Relaxed point defects in Ti3MoC3 (Cmcm)

Each is one defect in a periodic cell, named by the atoms that it adds and removes. Nearby atoms may have rearranged, and its site needn't be the most stable one. Unless it was free, the lattice is the bulk crystal's, which may come from another functional.

One interstitial He atom (C24HeMo8Ti24), relaxed in r2SCAN with the lattice free:
57
Lattice="-0.0003 0.0165 8.6649 8.6468 0.021 8.6647 0.0047 8.4433 -12.9813" pbc="T T T"
Ti 2.07 7.386 -7.586
Ti 2.253 5.307 -5.419
C 2.158 7.398 -5.41
Mo 4.31 7.545 -5.431
C 2.16 5.274 -3.256
Ti 4.311 5.23 -3.25
Ti 2.056 7.355 -3.248
Ti 6.565 7.354 -3.248
C 2.138 3.175 -1.078
Ti 2.244 5.31 -1.075
C 4.311 5.344 -1.087
Ti 6.378 5.309 -1.075
C 2.156 7.405 -1.079
C 6.466 7.405 -1.08
Ti 8.636 7.442 -1.07
Mo 4.31 7.561 -1.111
C 2.131 1.054 1.064
C 4.304 3.108 1.079
Ti 2.269 3.166 1.078
C 2.147 5.292 1.073
Ti 4.311 5.26 1.082
C 6.479 5.289 1.074
Mo 8.637 5.289 1.14
Ti 6.552 7.403 1.078
C 8.635 7.373 1.088
Ti 2.042 1.086 3.233
C 2.144 3.182 3.234
Ti 4.309 3.225 3.242
C 6.477 3.182 3.232
Ti 6.369 5.323 3.246
C 4.311 5.354 3.245
Ti 8.635 7.443 3.242
C 6.464 7.413 3.254
Mo 4.307 0.921 5.416
C 2.15 1.067 5.397
C 6.466 1.069 5.396
C 4.309 3.122 5.412
Ti 2.256 3.153 5.404
Ti 6.361 3.153 5.403
Mo 8.634 5.083 5.414
C 6.463 5.289 5.409
C 8.634 7.288 5.422
Mo 8.637 3.359 7.396
Ti 2.041 1.088 7.573
Ti 6.57 1.085 7.567
C 8.629 1.117 7.557
Ti 4.308 3.232 7.572
C 6.482 3.19 7.588
He 8.455 2.663 9.515
Ti 8.631 0.882 9.741
C 6.467 1.061 9.728
Ti 6.336 3.179 9.744
Mo 4.304 0.886 9.754
Ti 6.572 1.102 11.899
C 8.63 1.141 11.898
Mo 8.637 3.386 11.956
Ti 8.633 1.037 14.068

One interstitial H atom (C30HMo10Ti30), relaxed in r2SCAN with the lattice free:
71
Lattice="8.6546 0 0 21.6366 4.2154 -8.6423 -21.6366 4.2163 12.9639" pbc="T T T"
C 15.137 3.137 -5.376
C 19.467 3.137 -5.376
Ti 21.629 3.176 -5.373
Mo 17.302 3.307 -5.375
Ti 19.568 5.264 -5.375
Ti 23.691 5.264 -5.375
Ti 10.914 3.112 -3.213
C 12.975 3.073 -3.214
Ti 15.036 3.112 -3.213
Mo 17.302 5.065 -3.212
Ti 12.975 5.202 -3.217
C 15.137 5.242 -3.215
C 19.467 5.242 -3.215
Ti 6.585 1.05 -1.055
Ti 10.71 1.05 -1.055
C 8.647 1.088 -1.057
C 6.48 3.14 -1.054
C 10.815 3.14 -1.054
Ti 12.975 3.181 -1.055
Mo 8.647 3.3 -1.067
Ti 10.916 5.271 -1.055
C 12.975 5.31 -1.055
Ti 15.034 5.271 -1.055
Mo 4.32 0.863 1.107
Ti -0.007 0.964 1.107
C 2.153 1.026 1.106
C 6.487 1.026 1.106
Ti 2.262 3.117 1.105
C 4.32 3.076 1.105
Ti 6.378 3.117 1.105
H 8.647 3.147 1.103
Mo 8.647 5.128 1.107
Ti 4.32 5.206 1.106
C 6.478 5.246 1.105
C 10.817 5.246 1.105
Ti 6.582 7.335 1.105
C 8.647 7.295 1.105
Ti 10.713 7.335 1.105
C -0.007 1.087 3.27
C -2.175 3.139 3.265
C 2.161 3.139 3.265
Ti 4.32 3.179 3.265
Mo -0.007 3.304 3.28
Ti 2.261 5.271 3.266
C 4.32 5.307 3.266
Ti 6.379 5.271 3.266
C 2.156 7.356 3.267
C 6.484 7.356 3.267
Ti 8.647 7.397 3.268
Mo 4.32 7.518 3.267
Ti -6.395 3.112 5.424
C -4.334 3.072 5.424
Ti -2.274 3.112 5.424
Mo -0.007 5.064 5.417
Ti -4.334 5.203 5.426
C -2.173 5.241 5.426
C 2.159 5.241 5.426
Ti -2.069 7.327 5.428
C -0.007 7.281 5.428
Ti 2.054 7.327 5.428
C -10.826 3.141 7.585
C -6.497 3.141 7.585
Ti -4.334 3.184 7.582
Mo -8.662 3.308 7.588
Ti -6.394 5.269 7.586
C -4.334 5.309 7.586
Ti -2.275 5.269 7.586
Mo -8.662 5.078 9.746
Ti -12.989 5.203 9.749
C -10.827 5.244 9.749
C -6.497 5.244 9.749

One interstitial N atom (C30Mo10NTi30), relaxed in r2SCAN with the lattice free:
71
Lattice="8.6261 0 0 21.5652 4.2301 -8.6449 -21.5652 4.2364 12.9704" pbc="T T T"
C 15.111 3.167 -5.426
C 19.42 3.167 -5.426
Ti 21.578 3.215 -5.427
Mo 17.265 3.316 -5.402
Ti 19.502 5.287 -5.407
Ti 23.655 5.287 -5.407
C 12.952 3.102 -3.255
Mo 17.265 5.131 -3.27
Ti 12.952 5.237 -3.251
C 15.116 5.277 -3.25
C 19.414 5.277 -3.25
Ti 10.894 3.141 -3.249
Ti 15.01 3.141 -3.249
Ti 6.558 1.059 -1.102
C 8.639 1.095 -1.102
Ti 10.72 1.059 -1.102
C 6.48 3.168 -1.1
Mo 8.639 3.242 -1.087
C 10.799 3.168 -1.1
Ti 12.952 3.213 -1.072
Ti 10.879 5.316 -1.099
C 12.952 5.341 -1.092
Ti 15.025 5.316 -1.099
C 2.182 1.041 1.061
Mo 4.326 0.97 1.086
C 6.471 1.041 1.061
Ti 0.013 1.083 1.069
C 4.326 3.111 1.069
Ti 2.166 3.158 1.066
Ti 6.486 3.158 1.066
N 8.639 3.157 1.066
Ti 4.326 5.211 1.07
C 6.485 5.295 1.065
Mo 8.639 5.265 1.078
C 10.793 5.295 1.065
Ti 6.57 7.397 1.064
C 8.639 7.397 1.065
Ti 10.708 7.397 1.064
C 0.013 1.087 3.237
C -2.145 3.166 3.238
Mo 0.013 3.242 3.224
C 2.172 3.166 3.238
Ti 4.326 3.208 3.208
Ti 2.251 5.311 3.235
C 4.326 5.338 3.222
Ti 6.402 5.311 3.235
C 2.179 7.409 3.241
C 6.474 7.409 3.241
Mo 4.326 7.527 3.181
Ti 8.639 7.465 3.232
Ti -6.357 3.145 5.384
C -4.3 3.113 5.388
Ti -2.243 3.145 5.384
Mo 0.013 5.104 5.407
Ti -4.3 5.242 5.381
C -2.138 5.283 5.383
C 2.164 5.283 5.383
C 0.013 7.322 5.389
Ti -2.037 7.383 5.387
Ti 2.063 7.383 5.387
C -10.762 3.18 7.547
C -6.464 3.18 7.547
Mo -8.613 3.321 7.547
Ti -6.362 5.314 7.547
Ti -2.238 5.314 7.547
C -4.3 5.355 7.547
Ti -4.3 3.235 7.552
Mo -8.613 5.137 9.712
Ti -12.926 5.266 9.71
C -10.763 5.292 9.712
C -6.462 5.292 9.712

One interstitial Be atom (BeC30Mo10Ti30), relaxed in r2SCAN with the lattice free:
71
Lattice="8.6256 0 0 21.5641 4.2546 -8.6679 -21.5641 4.2565 13.0027" pbc="T T T"
C 15.105 3.178 -5.42
C 19.389 3.178 -5.42
Ti 21.56 3.208 -5.411
Mo 17.247 3.285 -5.422
Ti 19.464 5.298 -5.418
C 21.56 5.281 -5.418
Ti 23.656 5.298 -5.418
Ti 10.866 3.156 -3.253
Ti 15.002 3.156 -3.253
Ti 12.934 5.234 -3.251
C 15.105 5.299 -3.252
C 19.389 5.299 -3.252
C 12.934 3.117 -3.249
Mo 17.247 5.18 -3.234
Ti 6.548 1.092 -1.085
C 8.621 1.145 -1.089
Ti 10.694 1.092 -1.085
C 6.476 3.195 -1.084
C 10.766 3.195 -1.084
Ti 12.934 3.238 -1.081
Mo 8.621 3.326 -1.13
Ti 10.87 5.342 -1.089
Ti 14.998 5.342 -1.089
C 12.934 5.365 -1.086
Mo 8.621 5.324 1.029
Ti -0.004 0.995 1.077
Mo 4.309 0.981 1.103
C 2.173 1.055 1.071
C 6.444 1.055 1.071
C 4.309 3.135 1.079
Ti 2.221 3.168 1.081
Ti 6.396 3.168 1.081
Ti 4.309 5.261 1.079
C 6.467 5.318 1.069
C 10.776 5.318 1.069
C 8.621 7.424 1.06
Mo -0.004 3.058 3.227
C -2.16 3.164 3.25
C 2.151 3.164 3.25
Ti 4.309 3.231 3.246
Be -0.004 5.285 3.243
Ti 2.24 5.326 3.245
Ti 6.377 5.326 3.245
C 4.309 5.358 3.243
C 2.185 7.469 3.25
Mo 4.309 7.528 3.226
C 6.432 7.469 3.25
Ti 8.621 7.546 3.241
C -4.317 3.127 5.415
Ti -6.403 3.157 5.407
Ti -2.232 3.157 5.407
Ti -4.317 5.254 5.41
C -2.16 5.313 5.416
C 2.152 5.313 5.416
Ti -2.094 7.437 5.413
C -0.004 7.408 5.423
Ti 2.085 7.437 5.413
Mo -0.004 5.321 5.451
C -10.766 3.195 7.57
C -6.494 3.195 7.57
Mo -8.63 3.295 7.628
Ti -4.317 3.254 7.563
Ti -6.384 5.339 7.577
Ti -2.25 5.339 7.577
C -4.317 5.372 7.575
Ti -15.025 3.19 9.744
Ti -10.86 3.19 9.744
Mo -8.63 5.186 9.735
Ti -12.943 5.279 9.746
C -10.777 5.318 9.75
C -6.483 5.318 9.75

One interstitial O atom (C30Mo10OTi30), relaxed in r2SCAN with the lattice free:
71
Lattice="8.6422 0 0 21.6056 4.2244 -8.6438 -21.6056 4.2294 12.9681" pbc="T T T"
C 15.123 3.168 -5.424
C 19.449 3.168 -5.424
Ti 21.607 3.216 -5.415
Mo 17.286 3.332 -5.42
C 12.965 3.104 -3.251
Mo 17.286 5.1 -3.261
Ti 10.906 3.141 -3.248
Ti 15.024 3.141 -3.248
Ti 12.965 5.242 -3.249
C 15.13 5.276 -3.248
C 19.442 5.276 -3.248
Mo 8.644 3.274 -1.22
Ti 6.567 1.069 -1.096
C 8.644 1.103 -1.105
Ti 10.72 1.069 -1.096
C 6.483 3.175 -1.081
C 10.805 3.175 -1.081
Ti 12.965 3.212 -1.082
Ti 10.895 5.308 -1.09
C 12.965 5.339 -1.086
Ti 15.034 5.308 -1.09
Mo 4.323 0.913 1.087
Ti 0.002 1.073 1.072
C 2.165 1.052 1.067
C 6.48 1.052 1.067
C 4.323 3.106 1.074
O 8.644 3.132 1.065
Ti 2.22 3.156 1.072
Ti 6.425 3.156 1.072
Ti 4.323 5.229 1.075
C 6.491 5.279 1.071
Mo 8.644 5.288 1.075
C 10.796 5.279 1.071
C 8.644 7.384 1.07
Ti -2.07 1.068 3.24
C 0.002 1.098 3.248
Ti 2.073 1.068 3.24
C -2.159 3.173 3.224
C 2.162 3.173 3.224
Ti 4.323 3.209 3.228
Ti 2.253 5.308 3.234
C 4.323 5.338 3.228
Ti 6.392 5.308 3.234
C 2.17 7.405 3.24
C 6.476 7.405 3.24
Mo 4.323 7.538 3.207
Ti 8.644 7.454 3.232
Mo 0.002 3.287 3.365
Ti -6.376 3.142 5.393
C -4.32 3.117 5.396
Ti -2.263 3.142 5.393
Mo 0.002 5.071 5.388
Ti -4.32 5.244 5.385
C -2.157 5.28 5.393
C 2.16 5.28 5.393
C 0.002 7.325 5.387
Ti -2.047 7.375 5.39
Ti 2.05 7.375 5.39
Ti -4.32 3.227 7.549
Ti -6.381 5.31 7.548
Ti -2.258 5.31 7.548
C -4.32 5.356 7.546
C -10.795 3.179 7.553
C -6.487 3.179 7.553
Mo -8.641 3.316 7.568
Ti -15.034 3.17 9.711
Ti -10.889 3.17 9.711
Mo -8.641 5.132 9.714
Ti -12.962 5.258 9.714
C -10.796 5.289 9.711
C -6.486 5.289 9.711
